Relaxed structures: La0.5Bi0.5ScO3/PbZr0.75Ti0.25O3 on CaZrO3(001)

Each layer is strained to the substrate's lattice, and an alloy is one ordered cell. In a superlattice, the layers' middles were held while the interfaces relaxed.

Bulk La0.5Bi0.5ScO3, strained in its (001) plane, started from a⁻a⁻c⁻ tilts (La0.5Bi0.5ScO3), relaxed in r2SCAN:
{"group": "P2/c", "cell": {"a": 5.671, "b": 5.671, "c": 8.141, "beta": 90.91}, "sites": [["Bi", "2f", 0.5, 0.0125, 0.25], ["La", "2e", 0, 0.4965, 0.25], ["O", "2e", 0, 0.0762, 0.25], ["O", "2f", 0.5, 0.4116, 0.25], ["O", "4g", 0.1891, 0.3129, 0.5332], ["O", "4g", 0.3085, 0.1917, 0.9589], ["Sc", "2a", 0, 0, 0], ["Sc", "2b", 0.5, 0.5, 0]]}

A superlattice of the two layers (6 Bi, 5 La, 72 O, 13 Pb, 11 Sc, 3 Ti and 10 Zr atoms), relaxed in r2SCAN:
120
Lattice="5.671 0 0 0 5.671 0 -0.1908 -0.0552 49.4807" pbc="T T T"
Sc 0.051 5.638 0.003
O 4.026 1.209 0.42
O 4.502 4.027 0.445
Bi 0.029 2.537 1.975
O 2.283 2.952 2.032
O 0.523 0.247 2.059
La 2.912 5.441 2.086
O 4.518 3.999 3.588
O 3.944 1.11 3.744
Sc 2.884 2.847 4.088
Sc -0.003 5.648 4.101
O 1.762 4.579 4.404
O 1.14 1.719 4.571
La 2.803 0.221 6.112
O 3.468 2.697 6.121
Bi 0.075 2.999 6.099
O 5.149 5.503 6.124
O 1.124 1.716 7.646
O 1.752 4.575 7.804
Sc 0 0 8.15
Sc 2.836 2.836 8.15
O 3.919 1.096 8.495
O 4.547 3.955 8.653
O 0.53 0.188 10.187
Bi 5.612 2.651 10.187
O 2.21 2.97 10.187
La 2.874 5.447 10.187
O 4.547 3.955 11.72
O 3.919 1.096 11.879
Sc 0 0 12.224
Sc 2.835 2.836 12.224
O 1.752 4.575 12.57
O 1.124 1.716 12.728
La 2.797 0.224 14.262
O 3.461 2.701 14.262
Bi 0.059 3.02 14.262
O 5.141 5.483 14.262
O 1.11 1.72 15.799
O 1.733 4.577 15.958
Sc -0.028 -0.008 16.278
Sc 2.844 2.841 16.294
O 3.897 1.092 16.624
O 4.499 3.99 16.842
O 0.495 0.235 18.316
O 2.225 2.958 18.329
La 2.851 5.441 18.301
Bi -0.024 2.59 18.399
O 3.921 1.123 19.957
O 4.597 3.897 20.098
Sc -0.003 0.044 20.336
Sc 2.76 2.801 20.369
O 1.719 4.583 20.603
O 0.984 1.814 20.678
Bi 5.512 3.168 22.23
Pb 2.748 0.119 22.348
O 3.326 2.831 22.433
O 5.264 5.454 22.42
O 1.102 1.73 24.179
O 1.702 4.565 24.253
Zr -0.033 0.051 24.503
Zr 2.793 2.866 24.537
O 4.559 3.938 24.719
O 3.942 1.141 24.829
Pb 5.553 2.917 26.647
O 0.267 5.549 26.585
Pb 2.805 0.069 26.693
O 2.568 2.845 26.661
O 4.17 1.399 28.433
O 4.242 4.117 28.55
Ti 2.748 2.84 28.641
Zr -0.032 0.006 28.656
O 1.478 1.402 28.778
O 1.471 4.183 28.892
Pb 2.811 0.084 30.672
O 5.397 0.093 30.739
O 3.034 2.645 30.698
Pb 5.498 2.84 30.711
O 1.691 4.576 32.612
Zr -0.073 -0.021 32.823
O 0.984 1.759 32.834
Zr 2.762 2.814 32.823
O 4.54 3.87 32.811
O 3.833 1.053 33.033
Pb -0.009 2.847 34.935
O 0.099 5.445 34.908
O 2.563 2.995 34.962
Pb 2.717 5.596 34.999
O 4.207 1.541 36.775
Zr -0.103 -0.03 36.987
O 1.482 1.317 36.97
Ti 2.733 2.806 36.987
O 3.984 4.295 37.005
O 1.259 4.071 37.199
Pb 2.749 0.015 38.976
O 2.903 2.617 39.012
Pb 5.475 2.765 39.039
O 5.367 0.166 39.066
O 1.622 4.567 40.987
O 0.89 1.772 41.074
Zr 2.69 2.772 41.134
O 4.434 3.889 41.191
Zr -0.14 5.622 41.153
O 3.762 1.043 41.342
O 0.103 0.066 43.24
Pb -0.069 2.626 43.268
O 2.425 2.904 43.285
Pb 2.631 5.458 43.292
O 3.98 1.416 45.12
O 4.047 4.164 45.156
Ti 2.689 2.736 45.275
Zr 5.48 5.568 45.342
O 1.183 1.567 45.446
O 1.379 4.299 45.479
Pb -0.136 2.585 47.313
O 2.876 2.875 47.328
Pb 2.628 5.409 47.301
O 5.274 0.135 47.392
O 0.856 1.777 49.32
O 1.629 4.588 49.293
Zr 2.655 2.753 49.417
